Relaxed structures: amorphous SiO2/HfO2 with an oxide layer of 75% Pb and 25% Nb

Each slab has the added oxide between SiO2 below and HfO2 above. Learned potentials melted, quenched and relaxed it. DFT then relaxed only its middle, for up to 12 steps.

A slab (Hf24Nb2O107Pb6Si24), relaxed in r2SCAN:
163
Lattice="10.5 0 0 0 10.5 0 0 0 30" pbc="T T F"
O 8.038 7.598 5.421
O 9.515 9.741 5.443
O 1.297 8.131 5.506
O 1.614 5.299 5.623
O 1.598 0.231 5.67
O 8.597 4.931 5.806
O 2.584 2.646 5.92
O 6.602 9.758 5.899
Si 0.568 9.525 6.004
Si 8.099 9.102 6.05
Si 1.216 6.733 6.347
O 4.185 0.449 6.381
O 0.085 3.268 6.418
Si 1.607 3.85 6.428
Si 8.619 6.443 6.384
Si 2.69 1.112 6.503
O 10.165 6.702 6.786
Si 9.147 3.828 6.882
O 7.977 2.748 7.048
Si 5.559 10.349 7.039
O 0.426 9.484 7.63
O 2.138 6.81 7.682
O 8.351 9.051 7.662
O 6.371 1.012 7.786
O 7.773 6.522 7.757
O 2.039 4.202 7.947
O 2.243 1.185 8.072
O 9.152 0.88 8.248
Si 7.746 1.691 8.243
O 5.19 9.317 8.271
O 9.245 4.48 8.39
Si 9.56 9.828 8.418
O 4.242 3.021 8.485
Si 2.451 5.575 8.694
Si 8.066 5.465 8.938
O 4.051 5.562 8.94
Si 2.829 2.388 9.015
O 6.657 4.666 9.017
Si 5.093 4.273 9.234
O 7.5 2.198 9.752
Si 5.136 9.733 9.92
O 1.534 5.532 9.996
O 9.829 9.619 9.964
O 5.343 0.822 10.262
O 2.14 2.415 10.383
O 8.347 6.091 10.351
O 3.657 9.409 10.472
O 5.305 3.471 10.638
Si 6.243 2.072 10.813
O 6.251 8.959 10.819
Pb 0.224 0.87 11.047
O 2.468 7.386 11.435
Si 1.354 6.239 11.452
O 10.43 6.93 11.624
Si 2.751 8.952 11.746
Si 8.903 6.456 11.848
O 1.498 9.889 12.021
O 6.755 2.199 12.302
O 8.076 7.779 12.315
Si 6.607 8.416 12.319
O 1.561 5.158 12.639
O 5.512 7.223 12.66
O 3.974 4.007 12.795
Pb 6.117 4.382 12.803
O 8.755 5.22 12.819
O 3.546 8.847 13.173
O 6.479 9.512 13.524
Si 2.864 4.796 13.561
Pb 9.409 3.265 13.847
Si 4.344 7.565 13.77
O 3.449 6.266 14.084
O 1.414 1.548 14.294
Pb 0.699 9.991 14.585
O 2.389 4.025 14.907
O 5.079 8.03 15.137
Si 5.933 9.454 15.095
O 4.893 0.119 15.504
Si 1.701 2.629 15.458
O 9.13 0.995 15.631
O 8.172 3.832 15.555
Pb 5.981 3.316 15.79
O 2.437 9.448 16.001
O 0.3 3.133 16.074
O 7.144 9.365 16.159
O 2.791 1.943 16.505
Nb 3.435 0.187 16.863
Pb 3.592 5.947 16.941
O 5.739 5.185 16.96
Nb 8.576 10.444 17.008
O 7.035 1.831 17.064
Hf 9.059 2.954 17.191
O 10.077 9.366 17.225
O 4.814 10.444 18.233
O 9.335 1.258 18.307
O 2.227 10.349 18.489
O 10.113 3.992 18.581
O 2.514 4.337 18.552
O 4.836 7.154 18.633
O 7.621 3.679 18.712
O 2.157 7.163 18.721
O 5.076 3.525 18.828
O 10.17 7.057 18.77
O 7.357 7.178 18.788
O 7.391 10.397 18.793
Hf 0.841 8.77 18.863
Hf 6.248 1.901 18.991
Hf 6.137 5.384 18.991
Hf 0.871 5.444 19.201
Hf 6.091 8.803 19.154
O 9.848 9.164 20.147
Hf 3.493 3.598 20.181
Hf 3.282 0.209 20.285
Hf 8.887 0.451 20.35
O 4.681 1.624 20.268
Hf 3.502 7.156 20.303
Hf 8.73 7.181 20.275
Hf 8.919 3.724 20.364
O 4.648 5.411 20.428
O 4.575 8.957 20.464
O 2.243 1.944 20.709
O 7.359 1.926 20.678
O 9.924 2.028 20.72
O 7.416 5.42 20.694
O 9.962 5.445 20.704
O 2.005 8.893 20.684
O 2.13 5.452 20.797
O 7.309 8.794 20.781
O 3.246 0.177 22.4
O 8.497 0.177 22.404
O 3.244 3.677 22.402
O 8.496 3.676 22.406
O 3.246 7.177 22.399
O 8.498 7.176 22.404
O 0.718 0.177 22.592
O 5.968 0.177 22.596
O 0.716 3.678 22.597
O 5.966 3.675 22.596
O 0.717 7.177 22.596
O 5.97 7.176 22.595
Hf 1.832 1.928 22.883
Hf 7.084 1.927 22.889
Hf 1.832 5.428 22.883
Hf 7.083 5.425 22.887
Hf 1.833 8.927 22.881
Hf 7.084 8.926 22.886
Hf 4.496 0.175 23.986
Hf 9.749 0.175 23.987
Hf 4.495 3.674 23.987
Hf 9.746 3.676 23.99
Hf 4.497 7.175 23.983
Hf 9.747 7.176 23.989
O 0.394 1.925 24.41
O 3.201 1.928 24.358
O 5.643 1.926 24.413
O 8.453 1.929 24.363
O 0.394 5.427 24.411
O 3.2 5.431 24.357
O 5.641 5.424 24.409
O 8.451 5.428 24.362
O 0.395 8.927 24.409
O 3.202 8.93 24.356
O 5.643 8.925 24.409
O 8.452 8.929 24.361

A slab (Hf24Nb2O107Pb6Si24), relaxed in r2SCAN:
163
Lattice="10.5 0 0 0 10.5 0 0 0 30" pbc="T T F"
O 3.55 8.438 5.34
O 6.117 7.909 5.402
O 0.806 8.001 5.534
O 8.722 7.001 5.573
O 2.307 5.9 5.781
O 5.354 0.035 5.999
O 6.654 5.325 6.042
Si 2.321 7.546 5.962
Si 4.986 8.916 6.027
Si 7.18 6.887 6.132
O 6.625 2.439 6.404
Si 10.06 7.42 6.439
Si 6.469 0.862 6.924
O 7.717 10.283 6.868
O 0.992 3.598 6.975
Si 6.401 3.985 6.985
Si 1.484 5.181 7.03
O 0.138 6.085 7.199
O 9.618 8.591 7.49
O 4.889 4.062 7.554
O 7.299 7.582 7.618
O 2.421 7.739 7.577
O 4.834 8.659 7.633
Si 8.091 9.01 7.855
O 7.447 4.266 8.184
Si 1.266 2.675 8.31
O 2.571 5.163 8.255
O 0.709 1.144 8.422
Si 3.432 8.661 8.427
O 2.777 10.134 8.42
O 6.251 1.048 8.549
O 2.889 2.609 8.501
Si 3.678 4.028 8.621
O 7.841 9.502 9.347
Si 1.736 0.344 9.435
O 0.769 3.505 9.594
Si 6.898 0.23 9.835
Si 7.656 4.182 9.788
O 3.417 8.055 9.963
O 0.797 9.66 9.996
O 8.945 3.361 10.19
O 3.754 4.014 10.227
O 7.912 5.715 10.294
O 6.357 3.516 10.539
O 2.43 1.339 10.604
O 5.617 10.12 10.597
O 7.873 0.96 10.905
O 9.721 7.546 10.925
Si 10.427 3.475 10.999
Si 2.933 2.865 11.137
Si 0.173 8.829 11.224
Si 8.986 6.186 11.408
Si 3.051 7.907 11.573
O 10.113 5.01 11.686
O 10.179 2.045 11.817
O 1.642 3.552 11.875
O 6.153 7.852 11.889
Si 9.093 0.866 12.001
Si 5.672 3.535 12.02
O 1.475 8.201 11.954
Si 5.472 9.335 12.006
O 9.808 9.908 12.047
O 4.202 2.778 12.191
O 3.359 6.503 12.296
O 3.904 9.106 12.304
O 5.814 5.084 12.518
O 8.114 6.398 12.778
Si 6.478 6.55 12.83
O 6.502 2.594 13.06
O 6.1 10.305 13.137
Pb 1.677 5.481 13.363
O 8.434 0.979 13.476
Si 6.838 1.14 13.73
O 5.943 6.974 14.303
Pb 2.387 1.651 14.811
O 2.575 7.823 14.877
Nb 4.186 6.931 15.166
O 6.521 1.194 15.295
O 3.58 5.21 15.299
O 0.435 1.163 15.883
Pb 6.07 3.458 15.941
O 1.486 3.716 15.855
O 3.443 10.449 16.145
Pb 9.91 3.089 16.321
O 4.056 2.478 16.436
Pb 7.01 9.648 16.369
O 0.39 8.958 16.619
Hf 2.395 8.863 16.704
O 4.341 7.748 16.767
Hf 2.909 4.168 17.202
O 8.431 0.579 17.385
Hf 10.419 0.223 17.597
O 4.821 4.799 17.591
Hf 3.828 0.994 17.905
O 5.671 0.045 18.003
O 1.965 0.033 18.145
O 7.089 2.966 18.061
Pb 0.069 7.176 18.294
O 10.495 2.237 18.379
O 2.085 5.445 18.479
O 2.213 8.021 18.544
O 2.698 2.613 18.608
O 7.352 5.701 18.863
O 7.474 9.166 18.871
Hf 7.179 1.162 18.985
Hf 5.874 4.217 19.157
O 10.403 9.404 19.351
O 5.112 2.226 19.484
O 3.842 10.256 19.8
Hf 5.59 9.065 19.863
O 4.393 7.458 20
O 8.927 0.957 20.149
Hf 1.97 9.509 20.066
Hf 2.909 6.259 20.168
Hf 10.38 2.454 20.316
O 9.438 4.272 20.272
O 4.104 4.526 20.358
O 9.332 7.285 20.419
Hf 3.285 2.75 20.517
Nb 8.264 5.691 20.46
Hf 8.598 9.231 20.485
O 6.567 0.176 20.759
O 1.371 0.908 20.821
O 1.513 3.784 20.846
O 6.804 4.363 20.946
O 1.589 7.637 20.908
O 6.878 7.84 20.93
O 2.773 2.409 22.51
O 8.023 2.406 22.508
O 2.774 5.898 22.508
O 8.023 5.903 22.508
O 2.777 9.399 22.504
O 8.029 9.401 22.508
O 0.243 2.401 22.699
O 5.494 2.403 22.702
O 0.245 5.9 22.699
O 5.495 5.901 22.704
O 0.249 9.402 22.706
O 5.5 9.4 22.696
Hf 1.36 0.653 22.989
Hf 6.612 0.653 22.984
Hf 1.364 4.152 22.991
Hf 6.613 4.152 22.99
Hf 1.364 7.65 22.986
Hf 6.615 7.651 22.99
Hf 4.026 2.401 24.095
Hf 9.275 2.402 24.093
Hf 4.026 5.899 24.096
Hf 9.277 5.901 24.093
Hf 4.029 9.399 24.088
Hf 9.276 9.4 24.095
O 5.17 0.648 24.509
O 2.729 0.654 24.459
O 7.977 0.655 24.461
O 10.42 0.653 24.518
O 5.174 4.148 24.52
O 10.424 4.149 24.516
O 2.73 4.159 24.469
O 7.981 4.159 24.466
O 10.425 7.649 24.516
O 2.733 7.652 24.458
O 5.175 7.653 24.517
O 7.983 7.653 24.465

A slab (Hf24Nb2O107Pb6Si24), relaxed in r2SCAN:
163
Lattice="10.5 0 0 0 10.5 0 0 0 30" pbc="T T F"
O 10.174 3.996 5.346
O 0.719 6.55 5.414
O 10.313 9.225 5.507
O 7.575 3.194 5.648
O 9.475 1.37 5.738
O 2.319 4.42 5.725
O 6.128 1.006 5.824
O 4.923 3.544 5.999
Si 0.816 5 5.979
Si 9.132 2.937 6.055
Si 0.765 8.012 6.118
O 2.261 8.677 6.178
Si 6.217 2.586 6.325
O 4.152 6.164 6.267
Si 10.264 0.127 6.391
O 5.412 8.695 6.401
Si 3.755 4.588 6.497
O 3.888 0.28 6.578
O 1.303 0.606 6.607
Si 5.433 10.312 6.719
Si 2.505 10.096 6.98
Si 4.936 7.294 7.143
O 0.504 5.069 7.577
O 6.242 6.45 7.591
O 9.269 3.171 7.659
O 0.287 7.834 7.662
O 9.679 10.195 7.854
O 6.409 2.52 7.951
O 8.171 8.088 8.012
O 3.454 4.271 8.061
O 6.099 10.469 8.201
Si 9.75 4.507 8.444
O 4.032 7.667 8.448
Si 9.619 8.668 8.412
O 8.523 5.543 8.57
Si 7.463 6.754 8.583
O 2.544 9.824 8.572
Si 6.594 1.3 9.012
Si 3.359 8.761 9.46
O 8.051 0.833 9.65
Si 3.003 4.335 9.657
O 2.041 3.028 9.889
O 9.729 8.358 9.936
O 10.162 4.096 9.956
O 6.801 6.992 10.036
O 5.746 1.747 10.289
O 2.125 5.582 10.339
O 2.239 8.114 10.395
O 4.422 9.514 10.428
O 4.381 4.33 10.543
O 10.313 1.621 10.814
Si 0.635 3.044 10.756
Si 8.93 0.812 11.051
Si 1.772 6.87 11.291
Si 9.524 8.251 11.514
Si 6.725 7.075 11.641
Si 6.259 1.708 11.817
O 0.261 7.23 11.829
O 9.292 9.869 11.787
Si 4.798 9.518 12.016
O 7.861 1.549 12.056
Si 4.978 4.446 12.056
O 8.252 7.416 12.111
O 6.045 5.695 12.189
O 5.824 8.286 12.201
O 1.046 3.446 12.256
O 5.487 0.434 12.458
O 5.842 3.113 12.468
O 2.573 6.906 12.709
O 3.473 9.349 12.897
O 3.793 4.479 13.139
Si 2.632 8.21 13.713
Hf 2.211 3.204 13.899
O 1.22 8.865 14.107
O 0.984 1.731 14.699
O 3.664 2.242 14.796
O 5.342 9.717 14.945
O 3.446 7.71 15.042
Pb 5.624 1.5 15.236
O 2.003 4.645 15.261
Pb 4.188 5.492 15.394
Hf 0.817 10.377 15.421
Pb 10.424 5.599 15.698
O 9.39 10.001 15.692
Nb 4.313 9.208 16.323
O 2.603 9.994 16.263
Pb 9.025 1.953 16.538
Pb 8.45 8.362 16.722
Pb 2.026 2.575 17.084
O 10.334 3.87 17.103
O 5.058 0.338 17.224
O 10.497 7.241 17.214
O 0.456 0.857 17.319
O 5.199 7.787 17.277
O 5.087 3.95 17.353
O 9.027 2.057 18.765
O 8.916 9.204 18.811
O 3.558 2.158 19
O 8.963 5.718 18.954
O 3.685 9.221 19.005
Nb 5.022 3.704 19.124
O 3.998 5.864 19.084
Hf 4.95 0.544 19.204
Hf 9.968 3.855 19.171
O 0.889 9.143 19.155
O 6.077 2.167 19.332
Hf 10.496 7.244 19.262
Hf 5.023 7.644 19.294
Hf 10.316 0.453 19.363
O 1.048 5.346 19.422
O 0.94 2.535 19.571
O 6.171 9.654 19.842
O 6.289 4.674 20.095
O 6.774 7.311 20.169
Hf 7.88 5.659 20.646
Hf 2.665 5.794 20.574
Hf 7.922 9.108 20.577
Hf 2.369 9.181 20.577
Hf 2.487 2.055 20.713
O 1.302 0.412 20.828
O 1.418 7.393 20.783
O 3.575 3.913 20.947
O 9.115 0.199 20.998
O 3.849 0.475 21.032
O 9.215 4.118 21.048
O 9.184 7.437 21.012
O 3.906 7.518 21.068
O 2.682 2.201 22.727
O 7.933 2.204 22.732
O 2.674 5.687 22.73
O 7.924 5.688 22.732
O 2.681 9.191 22.729
O 7.933 9.191 22.73
O 5.207 2.196 22.924
O 10.457 2.193 22.922
O 5.2 5.695 22.931
O 10.45 5.69 22.926
O 5.203 9.192 22.925
O 10.457 9.188 22.918
Hf 4.092 0.446 23.213
Hf 9.343 0.44 23.212
Hf 4.086 3.944 23.217
Hf 9.333 3.94 23.218
Hf 4.086 7.443 23.217
Hf 9.338 7.439 23.214
Hf 1.424 2.192 24.31
Hf 6.675 2.196 24.314
Hf 1.419 5.688 24.314
Hf 6.67 5.693 24.317
Hf 1.423 9.188 24.31
Hf 6.673 9.193 24.312
O 0.276 0.438 24.737
O 2.715 0.444 24.678
O 5.526 0.444 24.74
O 7.966 0.445 24.679
O 0.269 3.939 24.744
O 2.71 3.942 24.688
O 5.519 3.944 24.746
O 7.96 3.944 24.693
O 0.272 7.441 24.742
O 2.711 7.441 24.685
O 5.522 7.447 24.747
O 7.963 7.441 24.683

A slab (Hf24Nb2O107Pb6Si24), relaxed in r2SCAN:
163
Lattice="10.5 0 0 0 10.5 0 0 0 30" pbc="T T F"
O 3.506 0.895 5.363
O 6.03 0.002 5.491
O 0.724 1.404 5.514
O 8.492 1.073 5.592
O 3.828 8.836 5.803
Si 4.524 10.298 6.027
Si 2.151 1.126 6.246
Si 7.138 0.727 6.436
Si 9.848 1.529 6.371
O 7.426 4.479 6.42
O 1.508 7.546 6.364
O 4.62 3.964 6.476
O 1.972 4.996 6.573
O 9.909 5.659 6.654
O 9.697 3.078 6.778
Si 2.565 8.672 6.847
O 6.497 2.115 7.007
Si 0.924 6.165 7.038
O 1.912 10.171 6.968
O 2.488 2.455 7.142
Si 6.124 3.7 7.079
Si 3.104 3.962 7.143
Si 8.919 4.444 7.126
O 7.571 10.186 7.62
O 4.598 0.019 7.665
O 9.974 0.565 7.684
O 3.237 8.404 8.321
Si 8.942 10.105 8.502
O 6.092 4.233 8.622
O 3.309 4.565 8.608
O 0.801 6.593 8.607
O 8.658 4.427 8.744
O 9.435 8.549 8.737
Si 4.135 9.627 8.95
Si 7.364 4.052 9.597
Si 10.297 7.454 9.562
O 5.508 9.364 9.806
O 8.785 0.169 9.986
O 7.582 2.521 9.955
Si 3.618 5.354 10
O 4.89 6.436 10.003
O 3.143 10.252 10.1
O 9.507 6.42 10.55
O 0.806 8.269 10.519
O 2.381 6.112 10.719
Si 8.097 1.316 10.853
O 7.053 4.943 10.896
O 4.395 4.435 11.151
Si 5.595 5.587 11.233
Si 6.013 9.717 11.336
O 6.711 0.733 11.462
Si 1.682 7.343 11.529
Si 3.139 9.966 11.716
O 7.074 8.703 11.908
O 9.128 1.765 11.983
Si 9.735 5.896 12.099
O 9.896 4.286 12.247
O 2.685 8.44 12.157
O 4.679 10.013 12.231
O 2.3 0.613 12.445
O 5.768 6.353 12.624
O 0.628 6.649 12.57
O 8.482 6.401 12.987
Si 9.725 2.859 13.055
Pb 6.089 1.997 13.648
O 0.641 2.286 13.568
Si 7.002 6.203 13.685
Pb 8.303 9.234 13.668
Si 1.87 1.255 13.901
O 8.6 2.91 14.199
O 6.864 4.748 14.327
O 6.872 0.188 14.422
O 3.115 2.082 14.579
O 6.964 7.439 14.771
O 1.513 0.044 14.903
O 9.904 5.012 15.534
Pb 3.095 8.787 15.562
Nb 8.282 4.26 15.747
O 4.061 0.132 16.377
Si 7.024 7.308 16.504
Nb 3.415 1.907 16.561
O 7.418 5.735 16.643
Pb 10.331 10.021 16.657
Pb 6.443 0.023 16.837
O 4.955 2.803 16.893
O 1.782 2.809 16.999
O 8.395 2.959 17.01
Pb 1.083 5.287 16.98
O 5.586 7.949 16.955
O 8.279 8.252 16.965
O 1.46 8.545 17.02
O 3.336 1.532 18.634
O 10.497 4.209 18.727
O 6.826 1.578 18.811
O 10.322 1.642 18.839
O 3.324 6.839 18.763
O 10.375 6.879 18.755
O 6.895 6.887 18.923
O 3.423 9.326 18.893
O 6.817 9.396 18.945
O 10.272 9.428 18.881
O 3.346 4.056 18.951
O 6.812 4.083 18.968
Hf 8.548 2.782 19.114
Hf 5.088 7.996 19.129
Hf 1.657 8.087 19.106
Hf 1.59 2.772 19.155
Hf 5.128 2.879 19.163
Hf 8.607 8.034 19.182
Hf 3.371 0.166 20.374
Hf 6.818 0.227 20.436
Hf 10.325 0.254 20.414
Hf 3.339 5.468 20.383
Hf 6.87 5.473 20.404
Hf 10.381 5.48 20.379
O 1.646 1.315 20.578
O 8.566 1.346 20.617
O 5.043 1.369 20.568
O 1.603 6.593 20.588
O 5.08 6.574 20.597
O 8.658 6.588 20.643
O 1.55 4.039 20.827
O 8.687 4.051 20.763
O 1.59 9.306 20.789
O 5.099 9.303 20.847
O 8.603 9.309 20.838
O 5.096 4.067 20.854
O 3.343 5.198 22.508
O 6.848 5.197 22.503
O 10.358 5.197 22.507
O 3.352 10.446 22.515
O 6.855 10.447 22.517
O 10.357 10.448 22.511
O 3.355 2.67 22.708
O 6.859 2.672 22.705
O 10.357 2.671 22.71
O 3.35 7.921 22.709
O 6.852 7.921 22.7
O 10.351 7.922 22.703
Hf 1.605 3.788 22.996
Hf 5.105 3.787 22.989
Hf 8.608 3.785 22.992
Hf 1.601 9.039 22.996
Hf 5.102 9.038 22.999
Hf 8.603 9.039 22.995
Hf 3.356 1.201 24.099
Hf 6.857 1.204 24.099
Hf 10.357 1.199 24.099
Hf 3.348 6.449 24.093
Hf 6.85 6.451 24.088
Hf 10.351 6.452 24.093
O 1.608 2.35 24.526
O 5.109 2.351 24.519
O 8.606 2.351 24.526
O 1.602 5.159 24.47
O 5.098 5.158 24.458
O 8.601 5.16 24.459
O 1.597 7.601 24.523
O 5.103 7.598 24.521
O 8.598 7.601 24.52
O 1.604 10.408 24.471
O 5.105 10.408 24.472
O 8.61 10.408 24.469

A slab (Hf24Nb2O107Pb6Si24), relaxed in r2SCAN:
163
Lattice="10.5 0 0 0 10.5 0 0 0 30" pbc="T T F"
O 4.682 3.587 5.392
O 3.889 1.062 5.477
O 7.399 4.626 5.504
O 5.248 6.187 5.47
O 4.439 8.883 5.567
O 2.062 2.992 5.829
O 0.279 1.008 5.909
Si 5.783 4.693 5.888
Si 3.622 2.554 6.116
O 9.86 3.636 6.081
O 9.553 6.292 6.239
O 8.658 9.953 6.165
Si 5.192 7.603 6.265
Si 4.602 10.347 6.274
O 6.201 0.14 6.441
Si 0.587 2.57 6.401
Si 8.778 4.847 6.405
O 6.732 8.081 6.542
O 0.325 8.695 6.676
Si 10.162 10.208 6.706
Si 7.301 9.563 6.944
Si 10.303 7.266 7.33
O 5.727 4.439 7.48
O 4.367 7.405 7.635
O 3.867 2.398 7.735
O 4.069 10.345 7.819
O 1.017 6.368 7.946
O 0.714 2.523 8.017
O 8.222 4.952 7.952
O 10.142 0.188 8.261
O 7.586 9.566 8.547
Si 6.739 4.906 8.638
O 9.318 7.638 8.574
Si 4.22 1.172 8.761
Si 10.347 1.604 9.028
Si 4.479 6.776 9.108
O 3.241 5.703 9.285
O 5.947 6.156 9.316
O 8.979 2.358 9.381
Si 1.65 6.089 9.393
Si 8.421 8.588 9.556
O 5.548 1.248 9.693
O 3.049 1.281 9.852
O 6.954 3.932 9.892
O 0.714 5.032 10.183
O 1.641 7.449 10.274
O 4.237 7.928 10.256
O 0.583 1.222 10.421
Si 8.166 3.096 10.563
O 7.314 8.036 10.565
O 9.618 9.111 10.57
Si 2.033 0.765 10.946
Si 2.832 8.129 11.133
O 2.394 9.698 11.234
Si 5.803 1.625 11.29
O 9.155 4.023 11.444
O 7.38 2.021 11.461
Si 10.295 5.184 11.539
O 9.51 6.618 11.66
O 4.82 2.768 11.851
Si 9.707 8.232 11.936
O 5.634 0.3 12.256
Pb 6.216 7.394 12.256
O 2.156 1.385 12.452
O 3.17 7.472 12.555
O 0.791 4.993 12.795
O 0.544 8.351 12.82
O 8.549 8.928 12.868
Pb 3.135 3.273 13.062
Si 5.916 10.352 13.771
O 5.734 8.782 13.941
Pb 1.711 10.168 13.911
Pb 1.612 6.698 13.983
O 10.054 0.475 14.057
Si 8.793 9.947 14.138
O 7.409 0.314 14.313
O 4.773 0.541 14.787
O 2.404 1.674 15.333
O 9.135 8.896 15.353
Si 3.911 1.437 15.873
Pb 10.488 1.94 15.914
O 4.628 2.938 15.885
Pb 5.199 8.92 16.745
O 3.838 5.759 17.023
Nb 4.996 4.386 17.073
O 10.188 0.307 17.227
O 6.713 4.965 17.204
O 7.191 7.741 17.206
O 3.983 0.71 17.298
O 0.058 5.442 17.264
Hf 8.673 9.083 17.279
O 7.09 10.335 17.345
Hf 7.36 6.356 18.621
O 9.248 7.485 18.606
O 4.511 3.988 18.815
Nb 0.197 5.806 18.948
O 1.816 7.082 18.925
O 1.881 1.81 18.978
O 1.778 4.562 19.095
O 5.158 9.54 19.071
O 1.876 9.771 19.107
O 8.824 4.974 19.192
O 5.347 6.644 19.154
Hf 6.985 0.421 19.28
Hf 0.258 0.52 19.267
Hf 3.423 5.886 19.305
O 8.864 9.905 19.261
Hf 3.558 0.605 19.406
O 8.048 2.07 19.431
O 5.417 1.625 19.578
O 10.435 2.122 20.53
O 7.276 7.359 20.472
Hf 1.695 3.172 20.566
Hf 8.793 3.495 20.578
Hf 5.349 8.282 20.609
Hf 1.812 8.404 20.605
Hf 8.994 8.43 20.646
Hf 5.092 3.265 20.676
O 0.093 7.263 20.796
O 3.537 7.287 20.795
O 3.415 2.064 20.925
O 6.909 4.252 21.022
O 0.067 4.573 21.033
O 3.552 4.642 21.035
O 0.136 9.831 21.067
O 3.57 9.813 21.076
O 6.953 9.859 21.06
O 1.776 3.386 22.725
O 5.275 3.386 22.724
O 8.77 3.388 22.727
O 1.786 8.637 22.721
O 5.287 8.636 22.726
O 8.781 8.638 22.722
O 1.778 0.666 22.915
O 5.28 0.664 22.922
O 8.779 0.668 22.919
O 1.78 5.915 22.919
O 5.282 5.916 22.921
O 8.781 5.916 22.92
Hf 0.029 4.802 23.208
Hf 3.53 4.802 23.206
Hf 7.029 4.801 23.209
Hf 0.029 10.053 23.201
Hf 3.529 10.052 23.205
Hf 7.03 10.052 23.208
Hf 1.776 2.137 24.308
Hf 5.276 2.14 24.31
Hf 8.776 2.138 24.312
Hf 1.783 7.39 24.307
Hf 5.284 7.389 24.311
Hf 8.783 7.389 24.309
O 0.028 0.991 24.732
O 3.524 0.994 24.731
O 7.028 0.991 24.736
O 0.021 3.434 24.681
O 3.525 3.437 24.682
O 7.019 3.434 24.685
O 0.033 6.243 24.735
O 3.531 6.245 24.731
O 7.033 6.242 24.736
O 0.032 8.685 24.674
O 3.534 8.688 24.682
O 7.035 8.685 24.684

A slab (Hf24Nb2O107Pb6Si24), relaxed in r2SCAN:
163
Lattice="10.5 0 0 0 10.5 0 0 0 30" pbc="T T F"
O 6.951 3.549 5.415
O 6.337 0.711 5.485
O 8.089 6.135 5.741
O 4.456 2.57 5.786
O 9.718 8.455 5.798
Si 6.037 2.273 5.926
O 1.895 8.942 5.949
O 7.079 8.586 5.967
O 0.237 0.528 6.092
Si 8.378 7.651 6.333
O 2.039 2.406 6.422
Si 7.242 4.876 6.387
Si 0.393 9.435 6.391
Si 6.135 9.835 6.406
O 3.613 6.975 6.476
O 4.548 9.423 6.456
O 5.799 5.492 6.781
Si 3.227 8.515 6.804
O 9.952 2.892 6.913
Si 0.662 1.818 6.998
Si 3.451 2.865 7.041
O 3.433 4.455 7.323
Si 4.321 5.8 7.347
O 6.229 2.314 7.524
O 8.01 4.345 7.732
O 8.595 7.397 7.92
O 6.647 10.227 7.904
O 0.296 9.447 8.004
Si 8.977 3.139 8.196
O 2.76 8.645 8.378
Si 6.831 1.205 8.525
O 3.767 2.085 8.459
O 0.946 1.65 8.609
O 8.358 1.677 8.627
O 4.397 6.359 8.843
Si 1.286 8.733 9.066
O 0.512 7.299 9.242
Si 9.361 7.466 9.364
O 9.811 3.422 9.553
O 5.889 1.464 9.842
Si 4.605 2.491 9.822
O 5.013 4.053 9.824
Si 0.25 2.154 10.014
O 9.11 8.973 9.951
Si 5.118 5.639 10.117
O 6.67 5.975 10.298
O 1.234 9.568 10.416
O 9.043 6.36 10.532
O 9.971 0.919 10.763
Si 10.149 9.813 10.899
O 1.254 2.789 11.072
O 3.746 2.316 11.184
Si 7.743 6.001 11.521
O 4.498 6.288 11.453
Pb 4.581 9.638 11.537
Si 2.539 3.111 11.98
O 2.63 4.743 12.096
O 10.114 9.09 12.315
O 7.811 4.635 12.392
Pb 0.463 6.942 12.451
O 7.569 7.276 12.511
O 6.22 10.387 12.553
Si 3.534 5.985 12.709
O 2.799 7.374 13.13
O 6.233 2.635 13.311
O 2.378 2.53 13.444
O 3.647 10.29 13.448
Si 7.407 3.645 13.719
Pb 10.147 0.177 13.983
O 4.295 5.467 14.024
Si 8.208 7.568 14.017
Hf 5.565 0.867 14.136
O 9.573 6.715 14.122
O 8.692 2.733 14.255
O 8.406 9.11 14.531
Hf 3.119 8.907 14.811
Si 2.757 2.56 15.04
O 1.189 9.385 14.964
O 7.111 4.503 15.055
O 7.085 7.203 15.136
O 4.274 2.084 15.278
O 5.189 9.407 15.301
O 7.053 0.769 15.495
O 2.587 4.165 15.52
Si 3.644 5.437 15.536
O 1.75 1.571 15.764
O 3.002 6.921 15.875
Nb 8.665 2.125 16.137
Hf 6.961 9.211 16.098
O 9.682 0.539 16.402
Pb 0.07 5.398 16.4
O 4.795 5.209 16.593
Hf 6.753 5.753 16.614
O 9.978 3.227 16.696
O 2.945 9.449 16.785
Hf 1.177 0.046 16.984
O 8.525 5.274 17.442
O 6.621 7.623 17.526
O 7.5 2.525 17.642
Pb 4.736 2.763 17.826
Hf 2.651 7.725 17.929
O 7.475 9.942 17.969
O 1.615 5.897 18.125
O 0.992 8.827 18.334
O 1.319 1.257 18.477
O 6.38 4.864 18.515
O 5.554 1.251 19.145
Nb 8.3 4.085 19.079
O 4.081 8.119 19.117
Hf 7.523 0.888 19.316
Hf 7.155 8.257 19.393
O 9.043 2.36 19.578
O 9.826 4.859 19.64
O 8.968 7.755 19.617
O 3.559 4.859 19.813
Hf 1.497 5.14 19.99
O 9.434 10.435 20
Hf 0.363 1.485 20.193
Hf 0.089 8.724 20.221
Hf 5.429 5.149 20.283
Pb 4.24 10.07 20.425
O 6.932 3.697 20.579
O 6.441 6.827 20.633
O 6.782 9.945 20.57
O 1.355 3.231 20.689
O 1.36 7.005 20.677
O 1.419 10.299 20.759
O 0.138 1.59 22.361
O 5.386 1.59 22.368
O 0.138 5.091 22.363
O 5.387 5.09 22.369
O 0.138 8.589 22.363
O 5.388 8.589 22.368
O 2.665 1.585 22.563
O 7.913 1.585 22.564
O 2.665 5.085 22.562
O 7.914 5.086 22.563
O 2.666 8.585 22.56
O 7.916 8.584 22.564
Hf 1.553 3.335 22.846
Hf 1.552 6.835 22.846
Hf 1.553 10.335 22.847
Hf 6.801 3.336 22.852
Hf 6.802 6.835 22.852
Hf 6.802 10.334 22.853
Hf 9.39 1.585 23.947
Hf 9.389 5.085 23.948
Hf 9.39 8.583 23.95
Hf 4.138 1.584 23.953
Hf 4.137 5.085 23.952
Hf 4.137 8.584 23.951
O 0.185 3.337 24.319
O 5.434 3.337 24.326
O 0.186 6.838 24.32
O 5.433 6.838 24.326
O 0.185 10.339 24.32
O 5.433 10.337 24.325
O 2.992 3.336 24.374
O 8.245 3.336 24.374
O 2.992 6.835 24.373
O 8.244 6.834 24.377
O 2.993 10.335 24.375
O 8.245 10.335 24.375
